Relaxed structures from a DFT study of Zr on Al's site at the prismatic stacking fault on (11-20) in AlN (P63mc)

They can include metastable forms and reference structures, such as a clean host or a free molecule. Learned potentials proposed many of the starting structures, and made any amorphous part.

A guest at one site (Al119N120Zr, charge +1), relaxed in r2SCAN:
240
Lattice="9.9579 0 0 0 10.7633 0 -2.4895 0 23.4933" pbc="T T T"
Al 0.014 0.9 0.702
N 3.096 0.898 0.713
Al 4.994 0.899 0.711
N 8.073 0.899 0.713
N 0.605 4.492 0.708
Al 2.504 4.49 0.709
N 5.584 4.489 0.714
Al 7.483 4.49 0.71
Al 0.014 6.283 0.709
N 3.095 6.282 0.716
Al 4.994 6.282 0.713
N 8.073 6.282 0.716
N 0.605 9.871 0.712
Al 2.504 9.87 0.711
N 5.584 9.87 0.716
Al 7.483 9.87 0.712
N 0.605 1.803 2.248
Al 2.504 1.801 2.254
N 5.583 1.8 2.265
Al 7.48 1.801 2.256
Al 0.014 3.595 2.252
N 3.094 3.593 2.265
Al 4.993 3.593 2.261
N 8.072 3.593 2.266
N 0.604 7.184 2.263
Al 2.503 7.182 2.261
N 5.583 7.181 2.268
Al 7.481 7.182 2.262
Al 0.013 8.974 2.259
N 3.093 8.974 2.268
Al 4.992 8.973 2.263
N 8.072 8.974 2.269
Al 0.009 0.903 3.781
N 3.095 0.903 3.809
Al 4.992 0.901 3.807
N 8.069 0.903 3.814
N 0.604 4.499 3.804
Al 2.503 4.495 3.807
N 5.581 4.491 3.818
Al 7.48 4.495 3.809
Al 0.012 6.29 3.808
N 3.092 6.287 3.82
Al 4.991 6.284 3.814
N 8.071 6.288 3.822
N 0.602 9.876 3.815
Al 2.502 9.875 3.81
N 5.58 9.871 3.822
Al 7.478 9.874 3.812
N 0.601 1.807 5.32
Al 2.501 1.805 5.344
Al 0.013 3.603 5.34
N 5.582 1.799 5.37
Al 7.477 1.808 5.353
N 3.09 3.598 5.37
Al 4.99 3.593 5.362
N 8.072 3.599 5.371
N 0.601 7.195 5.366
Al 2.501 7.19 5.363
N 5.578 7.181 5.375
Al 7.476 7.189 5.364
Al 0.008 8.98 5.358
N 3.087 8.982 5.375
Al 4.987 8.972 5.365
N 8.068 8.983 5.378
Al 0.002 0.902 6.833
N 3.101 0.9 6.898
Al 4.987 0.883 6.899
N 8.06 0.914 6.928
N 0.604 4.528 6.884
Al 2.503 4.517 6.903
N 5.58 4.487 6.922
Al 7.473 4.511 6.905
Al 0.002 6.301 6.902
N 3.091 6.304 6.925
Al 4.988 6.28 6.918
N 8.064 6.302 6.929
N 0.589 9.872 6.936
Al 2.494 9.879 6.916
N 5.576 9.858 6.932
Al 7.471 9.878 6.92
N 0.678 1.894 8.277
Al 7.421 1.838 8.446
Al 2.557 1.851 8.411
Al 0.008 3.639 8.402
N 5.537 1.788 8.477
N 3.108 3.627 8.466
Al 4.989 3.592 8.474
N 8.072 3.599 8.467
N 0.599 7.16 8.486
Al 2.496 7.191 8.483
N 5.579 7.169 8.487
Al 7.471 7.195 8.487
Al -0.004 8.935 8.474
Al 4.976 8.946 8.476
N 3.081 8.982 8.482
N 8.065 8.989 8.494
Al 4.954 0.9 10.012
Zr 0.081 1.03 10.028
N 2.999 0.976 10.013
N 7.98 0.982 10.015
N 0.599 4.355 10.012
N 5.588 4.418 10.009
Al 2.51 4.477 10.009
Al 7.481 4.487 10.005
Al 0.009 6.26 10.012
N 3.086 6.335 10.011
Al 4.987 6.271 10.01
N 8.076 6.336 10.009
N 0.603 9.758 10.044
Al 2.523 9.843 10.024
N 5.548 9.81 10.01
Al 7.436 9.85 10.016
N 5.538 0.955 11.823
N 3.095 4.404 11.812
N 8.074 4.406 11.809
Al 0.009 4.477 11.832
Al 4.994 4.48 11.817
N 0.606 6.319 11.81
Al 2.506 6.26 11.82
N 5.582 6.337 11.812
Al 7.477 6.264 11.817
N 3.097 9.784 11.821
N 8.063 9.809 11.813
Al 4.986 9.851 11.826
Al 2.558 0.861 11.888
Al 7.422 0.879 11.859
Al 0 9.81 11.879
N 0.669 0.886 11.989
Al 2.5 3.561 13.35
N 5.587 3.594 13.343
Al 7.476 3.564 13.345
N 3.095 7.152 13.343
Al 4.987 7.184 13.343
N 8.074 7.156 13.337
N 5.583 8.97 13.344
Al 0.002 1.808 13.431
N 3.108 1.786 13.382
Al 4.987 1.82 13.37
N 8.067 1.773 13.351
N 0.603 3.58 13.351
Al 0.008 7.162 13.351
N 0.607 8.94 13.373
Al 2.5 8.927 13.358
Al 7.472 8.934 13.352
N 0.598 0.888 14.947
Al 2.497 0.879 14.93
N 5.581 0.896 14.903
Al 7.474 0.876 14.921
Al 0.009 4.484 14.914
N 3.09 4.47 14.896
Al 4.988 4.49 14.905
N 8.069 4.469 14.893
N 0.601 6.27 14.899
Al 2.5 6.258 14.907
N 5.579 6.281 14.893
Al 7.476 6.26 14.903
N 8.069 9.848 14.893
Al 0.008 9.86 14.927
N 3.087 9.85 14.896
Al 4.986 9.869 14.908
N 5.581 3.585 16.446
N 3.092 7.166 16.446
N 8.071 7.166 16.443
N 5.58 8.966 16.447
Al 0.009 1.791 16.487
N 3.094 1.787 16.46
Al 4.992 1.792 16.462
N 8.069 1.787 16.454
N 0.602 3.581 16.454
Al 2.503 3.579 16.459
Al 7.479 3.581 16.456
Al 0.012 7.167 16.458
Al 4.991 7.172 16.453
N 0.603 8.958 16.459
Al 2.502 8.958 16.46
Al 7.48 8.958 16.457
N 0.605 0.889 18.02
Al 2.504 0.89 18.016
N 5.583 0.892 18.005
Al 7.48 0.89 18.011
N -1.886 4.481 17.999
Al 0.013 4.482 18.01
N 3.093 4.481 18.002
Al 4.992 4.483 18.005
N 0.604 6.273 18.003
Al 2.503 6.273 18.007
N 5.583 6.275 18
Al 7.482 6.273 18.005
N -1.886 9.861 18
Al 0.014 9.861 18.014
N 3.093 9.861 18.002
Al 4.992 9.863 18.007
N -1.885 1.793 19.553
Al 0.014 1.792 19.566
N 3.095 1.793 19.558
Al 4.993 1.793 19.558
N 0.605 3.584 19.556
Al 2.504 3.585 19.558
N 5.584 3.585 19.552
Al 7.483 3.585 19.555
N -1.885 7.173 19.55
Al 0.015 7.173 19.557
N 3.094 7.173 19.552
Al 4.993 7.174 19.555
N 0.605 8.964 19.558
Al 2.504 8.965 19.559
N 5.584 8.966 19.553
Al 7.483 8.965 19.556
N 0.606 0.894 21.11
Al 2.505 0.895 21.109
N 5.584 0.895 21.106
Al 7.483 0.895 21.105
N -1.884 4.486 21.102
Al 0.015 4.485 21.106
N 3.095 4.486 21.105
Al 4.994 4.485 21.105
N 0.606 6.277 21.106
Al 2.505 6.278 21.106
N 5.584 6.278 21.105
Al 7.483 6.278 21.104
N -1.884 9.867 21.103
Al 0.015 9.866 21.108
N 3.095 9.866 21.106
Al 4.994 9.866 21.106
N -1.884 1.798 22.65
Al 0.015 1.796 22.655
N 3.095 1.797 22.657
Al 4.994 1.796 22.654
N 0.606 3.588 22.657
Al 2.505 3.589 22.656
N 5.584 3.589 22.656
Al 7.483 3.59 22.652
N -1.884 7.179 22.654
Al 0.015 7.177 22.655
N 3.095 7.178 22.656
Al 4.994 7.178 22.655
N 0.606 8.969 22.659
Al 2.505 8.97 22.657
N 5.584 8.97 22.657
Al 7.483 8.97 22.654

A guest at one site (Al119N120Zr, charge +1), relaxed in r2SCAN:
240
Lattice="9.9579 0 0 0 10.7633 0 -2.4895 0 23.4933" pbc="T T T"
Al 0.014 0.897 0.704
N 3.094 0.897 0.712
Al 4.993 0.897 0.708
N 8.073 0.897 0.714
N 0.605 4.489 0.699
Al 2.504 4.487 0.701
N 5.583 4.487 0.712
Al 7.481 4.487 0.704
Al 0.014 6.281 0.702
N 3.094 6.279 0.712
Al 4.993 6.28 0.708
N 8.072 6.279 0.713
N 0.604 9.87 0.711
Al 2.504 9.868 0.708
N 5.583 9.868 0.715
Al 7.482 9.868 0.709
Al 0.01 3.587 2.233
N 0.603 1.797 2.262
Al 2.503 1.795 2.255
N 5.581 1.794 2.267
Al 7.48 1.795 2.258
N 3.095 3.587 2.256
Al 4.993 3.587 2.254
N 8.07 3.587 2.262
N 0.604 7.181 2.256
Al 2.503 7.178 2.255
N 5.581 7.177 2.267
Al 7.48 7.179 2.257
Al 0.013 8.973 2.254
N 3.092 8.97 2.265
Al 4.992 8.97 2.26
N 8.071 8.971 2.267
Al 0.01 0.897 3.802
N 3.089 0.899 3.815
Al 4.989 0.895 3.809
N 8.071 0.901 3.821
N 0.602 4.488 3.778
Al 2.502 4.486 3.793
N 5.581 4.484 3.815
Al 7.476 4.489 3.802
Al 0.011 6.281 3.793
N 3.09 6.278 3.816
Al 4.99 6.278 3.81
N 8.07 6.28 3.817
N 0.602 9.873 3.813
Al 2.503 9.869 3.809
N 5.58 9.867 3.82
Al 7.477 9.87 3.81
Al 0.004 3.588 5.293
Al 4.986 3.577 5.349
N 0.601 7.19 5.344
Al 0.006 8.967 5.345
N 0.593 1.793 5.383
Al 2.501 1.79 5.36
N 5.581 1.788 5.375
Al 7.477 1.793 5.365
N 3.093 3.582 5.351
N 8.064 3.594 5.378
Al 2.501 7.186 5.354
N 5.579 7.172 5.372
Al 7.474 7.182 5.358
N 3.093 8.972 5.368
Al 4.991 8.967 5.364
N 8.066 8.974 5.373
N 0.651 4.557 6.783
Al 0.001 0.821 6.889
N 3.094 0.887 6.91
Al 4.985 0.873 6.908
N 8.063 0.904 6.935
Al 2.55 4.521 6.87
N 5.532 4.477 6.923
Al 7.418 4.512 6.892
Al 0 6.323 6.88
N 3.093 6.306 6.924
Al 4.983 6.288 6.921
N 8.06 6.283 6.925
N 0.599 9.818 6.918
Al 2.5 9.857 6.917
N 5.578 9.85 6.93
Al 7.472 9.863 6.923
N 0.661 1.606 8.487
Al 2.556 1.748 8.484
N 5.541 1.775 8.482
Al 7.42 1.774 8.489
Zr 0.059 3.553 8.468
N 3.019 3.588 8.473
Al 4.96 3.564 8.483
N 7.951 3.598 8.488
N 0.598 7.142 8.478
Al 2.496 7.194 8.486
N 5.582 7.163 8.485
Al 7.471 7.195 8.486
Al 0.008 8.931 8.486
Al 4.985 8.947 8.488
N 3.09 8.974 8.483
N 8.075 8.973 8.482
Al 0.011 0.798 10.035
N 3.104 0.937 10.026
Al 4.991 0.876 10.026
N 8.077 0.952 10.004
N 5.529 4.426 10.016
Al 7.416 4.508 10.044
Al 4.983 6.297 10.023
N 8.069 6.339 10.014
N 3.089 6.356 10.022
N 0.606 9.735 10.039
Al 2.507 9.841 10.029
N 5.586 9.791 10.015
Al 7.478 9.85 10.019
N 0.662 4.463 10.126
Al 2.57 4.505 10.051
Al 0.005 6.339 10.056
N 0.606 0.935 11.818
Al 2.504 0.878 11.83
Al 7.484 0.887 11.824
N 5.59 0.955 11.817
N 3.101 4.443 11.845
N 8.064 4.434 11.822
Al 4.988 4.505 11.845
Al 2.497 6.295 11.84
Al 7.479 6.295 11.837
N 0.595 6.383 11.844
N 5.588 6.353 11.818
Al 0.015 9.838 11.849
N 3.099 9.79 11.826
N 8.076 9.795 11.818
Al 4.995 9.862 11.83
Al -0.002 4.537 11.896
Al 0.01 1.811 13.341
N 3.093 1.785 13.34
Al 4.988 1.814 13.342
N 8.076 1.786 13.339
N 5.584 3.597 13.348
N 0.605 3.597 13.36
Al 2.499 3.567 13.356
Al 7.473 3.565 13.351
Al 0.003 7.214 13.381
N 3.098 7.17 13.357
Al 4.988 7.201 13.353
N 8.072 7.174 13.357
Al 2.503 8.949 13.36
N 0.611 8.981 13.373
N 5.586 8.98 13.351
Al 7.474 8.954 13.354
N 0.601 0.911 14.895
Al 2.499 0.89 14.905
N 5.58 0.909 14.892
Al 7.477 0.891 14.902
Al 0.008 4.494 14.922
N 3.089 4.477 14.901
Al 4.987 4.495 14.909
N 8.068 4.478 14.895
N 0.6 6.284 14.906
Al 2.5 6.268 14.912
N 5.578 6.286 14.897
Al 7.474 6.269 14.911
Al 0.009 9.886 14.918
N 3.092 9.864 14.901
Al 4.989 9.881 14.908
N 8.069 9.864 14.897
N 3.092 1.794 16.447
N 8.071 1.794 16.445
N 5.582 3.591 16.448
N 8.071 7.176 16.449
N 5.582 8.973 16.448
Al 0.013 1.799 16.454
Al 4.992 1.798 16.452
N 0.603 3.59 16.455
Al 2.503 3.586 16.458
Al 7.48 3.586 16.454
Al 0.012 7.181 16.462
N 3.092 7.176 16.45
Al 4.991 7.181 16.455
N 0.603 8.974 16.453
Al 2.503 8.97 16.457
Al 7.481 8.97 16.455
N 0.604 0.899 18
Al 2.503 0.897 18.003
N 5.583 0.899 17.999
Al 7.482 0.898 18.002
N -1.886 4.487 17.999
Al 0.013 4.488 18.008
N 3.094 4.487 18.002
Al 4.993 4.488 18.004
N 0.604 6.28 18.004
Al 2.504 6.279 18.006
N 5.583 6.281 18.001
Al 7.482 6.279 18.004
N -1.885 9.869 18.001
Al 0.014 9.87 18.007
N 3.094 9.868 18.003
Al 4.993 9.87 18.004
N -1.885 1.796 19.55
Al 0.015 1.796 19.553
N 3.094 1.796 19.552
Al 4.993 1.796 19.552
N 0.605 3.588 19.553
Al 2.504 3.588 19.554
N 5.584 3.589 19.551
Al 7.483 3.588 19.55
N -1.885 7.179 19.551
Al 0.014 7.179 19.555
N 3.095 7.178 19.553
Al 4.993 7.178 19.553
N 0.605 8.971 19.554
Al 2.504 8.971 19.555
N 5.584 8.971 19.552
Al 7.483 8.971 19.553
N 0.605 0.897 21.103
Al 2.504 0.898 21.102
N 5.584 0.898 21.103
Al 7.483 0.898 21.1
N -1.884 4.488 21.099
Al 0.015 4.487 21.101
N 3.095 4.487 21.103
Al 4.993 4.487 21.101
N 0.605 6.279 21.104
Al 2.504 6.28 21.103
N 5.584 6.279 21.103
Al 7.483 6.28 21.1
N -1.884 9.87 21.103
Al 0.015 9.869 21.103
N 3.095 9.869 21.105
Al 4.994 9.869 21.103
Al 7.482 3.589 22.643
Al 7.483 8.971 22.65
N -1.885 1.797 22.653
Al 0.015 1.796 22.65
N 3.094 1.796 22.656
Al 4.993 1.795 22.651
N 0.606 3.587 22.652
Al 2.504 3.588 22.65
N 5.584 3.588 22.653
N -1.884 7.18 22.651
Al 0.015 7.178 22.651
N 3.095 7.178 22.656
Al 4.993 7.178 22.651
N 0.605 8.97 22.655
Al 2.504 8.97 22.653
N 5.584 8.97 22.656

A guest at one site (Al119N120Zr, charge +1), relaxed in r2SCAN:
240
Lattice="9.9579 0 0 0 10.7633 0 -2.4895 0 23.4933" pbc="T T T"
Al 0.008 0.896 0.68
N 3.093 0.896 0.704
Al 4.991 0.896 0.7
N 8.068 0.896 0.708
N 0.602 4.49 0.702
Al 2.501 4.487 0.701
N 5.58 4.486 0.712
Al 7.479 4.487 0.703
Al 0.011 6.281 0.7
N 3.091 6.279 0.711
Al 4.99 6.279 0.706
N 8.07 6.28 0.713
N 0.601 9.869 0.708
Al 2.501 9.868 0.701
N 5.58 9.867 0.713
Al 7.478 9.867 0.704
N 0.6 1.797 2.226
Al 2.5 1.796 2.24
Al 7.474 1.798 2.247
Al 0.009 3.591 2.239
Al 0.008 8.97 2.247
N 5.578 1.794 2.262
N 3.088 3.587 2.263
Al 4.987 3.588 2.256
N 8.068 3.588 2.264
N 0.6 7.183 2.258
Al 2.501 7.178 2.254
N 5.578 7.177 2.265
Al 7.475 7.178 2.256
N 3.087 8.972 2.263
Al 4.987 8.968 2.255
N 8.068 8.972 2.267
Al -0.001 0.897 3.74
N 3.091 0.891 3.799
Al 4.984 0.889 3.797
N 8.06 0.902 3.821
N 0.599 4.501 3.79
Al 2.499 4.495 3.8
N 5.577 4.484 3.816
Al 7.472 4.491 3.804
Al 0.004 6.279 3.791
N 3.091 6.282 3.813
Al 4.989 6.279 3.81
N 8.064 6.282 3.817
N 0.59 9.868 3.826
Al 2.497 9.863 3.807
N 5.578 9.864 3.819
Al 7.473 9.864 3.811
N 0.642 1.867 5.235
Al 2.549 1.825 5.32
Al 7.423 1.813 5.342
Al -0.002 3.644 5.33
Al -0.001 8.904 5.337
N 5.531 1.792 5.374
N 3.09 3.612 5.372
Al 4.984 3.605 5.369
N 8.058 3.589 5.373
N 0.596 7.136 5.363
Al 2.498 7.163 5.364
N 5.575 7.167 5.377
Al 7.471 7.167 5.371
N 3.09 8.959 5.36
Al 4.984 8.955 5.357
N 8.059 8.972 5.381
Zr 0.079 0.888 6.931
N 2.996 0.906 6.932
Al 4.952 0.889 6.929
N 7.967 0.907 6.93
N 0.589 4.459 6.929
Al 2.495 4.497 6.928
N 5.575 4.478 6.931
Al 7.47 4.497 6.928
Al 0.005 6.262 6.93
N 3.08 6.288 6.932
Al 4.982 6.271 6.929
N 8.066 6.285 6.932
N 0.644 9.696 6.93
Al 2.55 9.815 6.929
Al 7.42 9.841 6.929
N 5.53 9.854 6.931
Al 2.545 1.845 8.547
N 5.541 1.786 8.486
Al 7.423 1.834 8.524
Al -0.003 3.626 8.529
N 3.098 3.619 8.489
Al 4.984 3.586 8.495
N 8.066 3.597 8.487
N 0.605 7.134 8.498
Al 2.499 7.183 8.5
N 5.583 7.161 8.484
Al 7.472 7.187 8.494
Al -0.001 8.89 8.529
Al 4.983 8.936 8.508
N 3.098 8.966 8.501
N 8.068 8.979 8.479
N 0.649 1.864 8.633
N 3.107 0.949 10.033
Al 4.994 0.886 10.032
N 8.068 0.963 10.013
N 0.611 4.449 10.034
N 5.59 4.423 10.016
Al 2.507 4.503 10.028
Al 7.48 4.497 10.026
Al 0.012 6.28 10.041
N 3.103 6.346 10.022
Al 4.997 6.278 10.023
N 8.075 6.348 10.018
N 0.599 9.814 10.007
N 5.59 9.801 10.015
Al 2.503 9.865 10.025
Al 7.482 9.864 10.022
Al 0.002 0.907 10.092
Al 2.512 0.882 11.842
Al 7.478 0.887 11.835
N 5.587 0.952 11.823
N 3.099 4.423 11.82
N 8.08 4.425 11.819
Al 0.017 4.497 11.841
Al 4.995 4.489 11.827
Al 2.508 6.28 11.833
N 5.589 6.342 11.819
Al 7.483 6.279 11.83
N 0.611 6.352 11.831
N 3.096 9.792 11.82
N 8.081 9.8 11.816
Al 0.018 9.853 11.839
Al 4.994 9.86 11.828
N 0.614 0.94 11.851
N 3.101 1.784 13.35
Al 4.991 1.815 13.347
N 8.077 1.784 13.345
N 0.61 3.594 13.348
Al 2.502 3.565 13.346
N 5.589 3.595 13.343
Al 7.48 3.566 13.343
Al 4.992 7.195 13.347
N 8.077 7.168 13.348
Al 7.48 8.946 13.346
N 5.589 8.976 13.346
Al 0.01 1.815 13.36
Al 0.01 7.197 13.357
N 3.102 7.165 13.351
Al 2.502 8.942 13.352
N 0.611 8.973 13.355
N 0.604 0.903 14.902
Al 2.502 0.886 14.906
N 5.582 0.903 14.894
Al 7.479 0.886 14.903
Al 0.012 4.493 14.905
N 3.093 4.475 14.894
Al 4.991 4.493 14.901
N 8.072 4.476 14.892
N 0.604 6.283 14.899
Al 2.502 6.266 14.905
N 5.583 6.284 14.894
Al 7.48 6.267 14.903
Al 0.012 9.876 14.907
N 3.093 9.858 14.895
Al 4.991 9.876 14.902
N 8.072 9.859 14.892
N 3.095 1.791 16.447
Al 4.993 1.796 16.449
N 8.073 1.792 16.444
N 0.605 3.588 16.447
Al 2.504 3.584 16.45
N 5.583 3.589 16.444
Al 7.483 3.585 16.448
N 3.094 7.173 16.446
Al 4.993 7.177 16.449
N 8.073 7.173 16.445
N 0.605 8.97 16.447
N 5.583 8.97 16.444
Al 7.483 8.966 16.448
Al 0.014 1.796 16.454
Al 0.014 7.177 16.452
Al 2.504 8.965 16.451
N 0.605 0.896 18
Al 2.504 0.895 18
N 5.584 0.896 17.997
Al 7.483 0.895 17.996
N -1.885 4.485 17.996
Al 0.015 4.486 17.999
N 3.095 4.484 17.998
Al 4.994 4.486 17.998
N 0.605 6.278 18
Al 2.504 6.277 18
N 5.584 6.278 17.998
Al 7.483 6.277 17.998
N -1.885 9.866 17.996
Al 0.015 9.867 18
N 3.095 9.866 17.999
Al 4.994 9.867 17.998
N -1.884 1.795 19.544
Al 0.015 1.795 19.547
N 3.095 1.795 19.549
Al 4.993 1.795 19.547
N 0.605 3.587 19.549
Al 2.504 3.587 19.548
N 5.584 3.587 19.549
Al 7.483 3.587 19.545
N -1.885 7.177 19.548
Al 0.015 7.176 19.549
Al 4.993 7.176 19.548
N 0.605 8.968 19.55
Al 2.504 8.968 19.549
N 5.584 8.969 19.549
Al 7.483 8.968 19.547
N 3.094 7.176 19.55
N 0.605 0.896 21.098
Al 2.504 0.896 21.096
N 5.583 0.896 21.099
Al 7.482 0.896 21.089
N -1.885 4.487 21.097
Al 0.014 4.486 21.096
N 3.094 4.486 21.101
Al 4.993 4.486 21.096
N 0.604 6.278 21.101
Al 2.503 6.278 21.098
N 5.583 6.278 21.102
Al 7.482 6.279 21.095
N -1.885 9.868 21.099
Al 0.014 9.867 21.097
N 3.094 9.867 21.102
Al 4.992 9.867 21.097
N -1.886 1.797 22.639
Al 0.014 1.796 22.641
Al 4.99 1.796 22.643
Al 2.502 3.588 22.647
Al 7.481 3.59 22.641
N -1.886 7.178 22.65
Al 0.013 7.176 22.647
Al 4.991 7.176 22.647
Al 2.502 8.969 22.647
Al 7.481 8.969 22.644
N 3.093 1.796 22.651
N 0.603 3.588 22.652
N 5.582 3.588 22.652
N 3.092 7.176 22.654
N 0.603 8.969 22.652
N 5.582 8.969 22.654

A guest at one site (Al119N120Zr, charge +1), relaxed in r2SCAN:
240
Lattice="9.9579 0 0 0 10.7633 0 -2.4895 0 23.4933" pbc="T T T"
Al 0.009 0.896 0.695
N 3.087 0.898 0.71
Al 4.988 0.895 0.703
N 8.069 0.898 0.714
N 0.601 4.487 0.674
Al 2.501 4.485 0.687
N 5.579 4.484 0.71
Al 7.475 4.488 0.695
Al 0.01 6.281 0.687
N 3.089 6.276 0.71
Al 4.988 6.278 0.703
N 8.069 6.278 0.711
N 0.601 9.873 0.705
Al 2.501 9.867 0.702
N 5.579 9.867 0.713
Al 7.476 9.867 0.703
Al 0 3.587 2.187
N 3.092 3.579 2.246
Al 4.985 3.579 2.244
N 0.6 7.19 2.238
Al 2.5 7.183 2.248
Al 0.004 8.968 2.238
N 0.591 1.794 2.274
Al 2.498 1.788 2.254
N 5.579 1.79 2.267
Al 7.474 1.789 2.258
N 8.061 3.59 2.269
N 5.578 7.174 2.265
Al 7.473 7.179 2.251
N 3.092 8.97 2.26
Al 4.989 8.968 2.257
N 8.064 8.97 2.264
N 0.645 4.559 3.681
Al -0.001 0.83 3.784
N 3.091 0.882 3.805
Al 4.984 0.881 3.804
N 8.06 0.895 3.827
Al 2.55 4.512 3.767
N 5.532 4.482 3.82
Al 7.422 4.5 3.789
Al -0.001 6.334 3.779
N 3.091 6.3 3.818
Al 4.984 6.295 3.817
N 8.059 6.275 3.819
N 0.597 9.825 3.809
Al 2.499 9.849 3.811
N 5.576 9.857 3.823
Al 7.472 9.853 3.818
N 0.645 1.622 5.38
Al 2.551 1.731 5.378
N 5.531 1.783 5.38
Al 7.422 1.757 5.378
Zr 0.078 3.581 5.376
N 2.998 3.588 5.379
Al 4.956 3.583 5.378
N 7.965 3.589 5.38
N 0.589 7.151 5.38
Al 2.497 7.178 5.378
N 5.576 7.171 5.38
Al 7.472 7.177 5.378
Al 0.007 8.955 5.378
N 3.081 8.971 5.38
Al 4.984 8.966 5.378
N 8.067 8.967 5.38
Al 4.983 0.872 6.95
N 8.059 0.9 6.929
N 5.531 4.475 6.937
N 3.09 6.306 6.939
Al 4.982 6.287 6.938
N 8.059 6.282 6.938
N 0.597 9.816 6.948
N 5.576 9.849 6.935
Al 2.497 9.857 6.944
Al 7.47 9.861 6.937
Al -0.003 0.819 6.969
N 3.091 0.887 6.95
Al 2.548 4.52 6.987
Al 7.421 4.509 6.965
Al -0.003 6.324 6.976
N 0.643 4.548 7.074
N 0.599 1.782 8.478
Al 2.498 1.808 8.502
N 5.585 1.78 8.487
Al 7.473 1.81 8.5
N 3.099 3.586 8.507
Al 4.984 3.556 8.515
N 8.067 3.598 8.485
N 0.607 7.178 8.518
Al 2.5 7.202 8.513
N 5.585 7.164 8.491
Al 7.472 7.199 8.509
Al 0.004 8.945 8.522
Al 4.989 8.946 8.503
N 3.099 8.977 8.495
N 8.072 8.977 8.491
Al -0.002 3.559 8.57
Al 0.018 0.893 10.029
Al 4.995 0.892 10.023
N 3.098 0.96 10.017
N 8.082 0.963 10.013
N 5.591 4.42 10.019
Al 2.508 4.481 10.04
Al 7.482 4.488 10.032
Al 0.018 6.272 10.04
N 3.098 6.333 10.017
Al 4.994 6.273 10.023
N 8.081 6.337 10.016
N 0.612 9.812 10.021
N 5.59 9.805 10.015
Al 2.509 9.871 10.025
Al 7.483 9.871 10.023
N 0.613 4.411 10.056
Al 2.508 0.895 11.828
Al 7.487 0.897 11.825
N 0.612 0.965 11.821
N 5.591 0.962 11.817
N 3.106 4.423 11.828
N 8.079 4.424 11.824
Al 5 4.489 11.831
N 0.613 6.345 11.829
Al 2.51 6.277 11.831
N 5.591 6.343 11.817
Al 7.486 6.279 11.828
N 3.102 9.805 11.819
N 8.081 9.806 11.817
Al 0.019 9.873 11.83
Al 4.998 9.87 11.826
Al 0.015 4.493 11.851
Al 0.013 1.818 13.346
N 3.101 1.786 13.346
Al 4.993 1.816 13.343
N 8.08 1.787 13.344
Al 2.504 3.566 13.349
N 5.591 3.596 13.347
Al 7.48 3.566 13.347
Al 0.013 7.203 13.349
N 3.102 7.17 13.347
Al 4.993 7.2 13.343
N 8.08 7.171 13.345
Al 2.504 8.949 13.344
N 0.612 8.981 13.347
N 5.591 8.979 13.344
Al 7.482 8.95 13.342
N 0.613 3.596 13.356
N 0.605 0.905 14.894
Al 2.503 0.887 14.9
N 5.584 0.905 14.892
Al 7.481 0.888 14.898
Al 0.013 4.497 14.905
N 3.095 4.48 14.896
Al 4.992 4.496 14.9
N 8.073 4.48 14.893
N 0.605 6.288 14.895
Al 2.503 6.27 14.9
N 5.584 6.287 14.892
Al 7.481 6.27 14.899
Al 0.013 9.879 14.901
N 3.094 9.86 14.893
Al 4.992 9.878 14.898
N 8.073 9.861 14.892
Al 0.015 1.798 16.446
N 3.095 1.793 16.444
Al 4.994 1.798 16.445
N 8.074 1.793 16.443
N 0.606 3.59 16.446
Al 2.505 3.586 16.447
N 5.584 3.59 16.444
Al 7.483 3.586 16.444
Al 0.015 7.181 16.447
N 3.095 7.175 16.445
Al 4.994 7.18 16.445
N 8.074 7.176 16.442
N 0.606 8.973 16.444
Al 2.505 8.968 16.446
N 5.584 8.973 16.443
Al 7.484 8.968 16.444
N 0.605 0.898 17.997
Al 2.505 0.896 17.996
N 5.584 0.898 17.996
Al 7.483 0.896 17.994
N -1.884 4.487 17.993
Al 0.015 4.488 17.995
N 3.095 4.486 17.997
Al 4.994 4.487 17.994
N 0.606 6.28 17.997
Al 2.505 6.278 17.996
N 5.584 6.28 17.996
Al 7.483 6.279 17.993
N -1.884 9.868 17.995
Al 0.015 9.869 17.995
N 3.095 9.867 17.997
Al 4.994 9.869 17.995
N -1.885 1.796 19.546
Al 0.015 1.795 19.544
N 3.094 1.795 19.549
Al 4.993 1.795 19.544
N 0.606 3.587 19.546
Al 2.504 3.587 19.544
N 5.583 3.587 19.547
Al 7.482 3.588 19.537
N -1.885 7.178 19.544
Al 0.015 7.178 19.544
N 3.094 7.177 19.549
Al 4.993 7.178 19.544
N 0.605 8.97 19.548
Al 2.504 8.97 19.545
N 5.584 8.97 19.548
Al 7.483 8.97 19.542
N 0.604 0.896 21.099
Al 2.503 0.896 21.095
N 5.582 0.897 21.101
Al 7.481 0.896 21.091
N -1.885 4.488 21.087
Al 0.014 4.486 21.089
N 3.093 4.486 21.099
Al 4.991 4.487 21.091
N 0.604 6.279 21.099
Al 2.503 6.279 21.094
N 5.582 6.279 21.1
Al 7.482 6.28 21.088
N -1.886 9.869 21.097
Al 0.014 9.867 21.094
N 3.093 9.867 21.101
Al 4.992 9.867 21.095
N -1.888 1.796 22.649
Al 0.013 1.794 22.642
Al 4.989 1.793 22.645
N 0.604 3.586 22.644
Al 2.502 3.586 22.641
N 5.579 3.586 22.649
Al 7.478 3.586 22.62
N -1.887 7.18 22.644
Al 0.012 7.178 22.642
Al 4.99 7.178 22.644
Al 2.501 8.969 22.646
Al 7.48 8.972 22.64
N 3.091 1.794 22.654
N 3.091 7.176 22.654
N 0.602 8.969 22.652
N 5.581 8.97 22.653
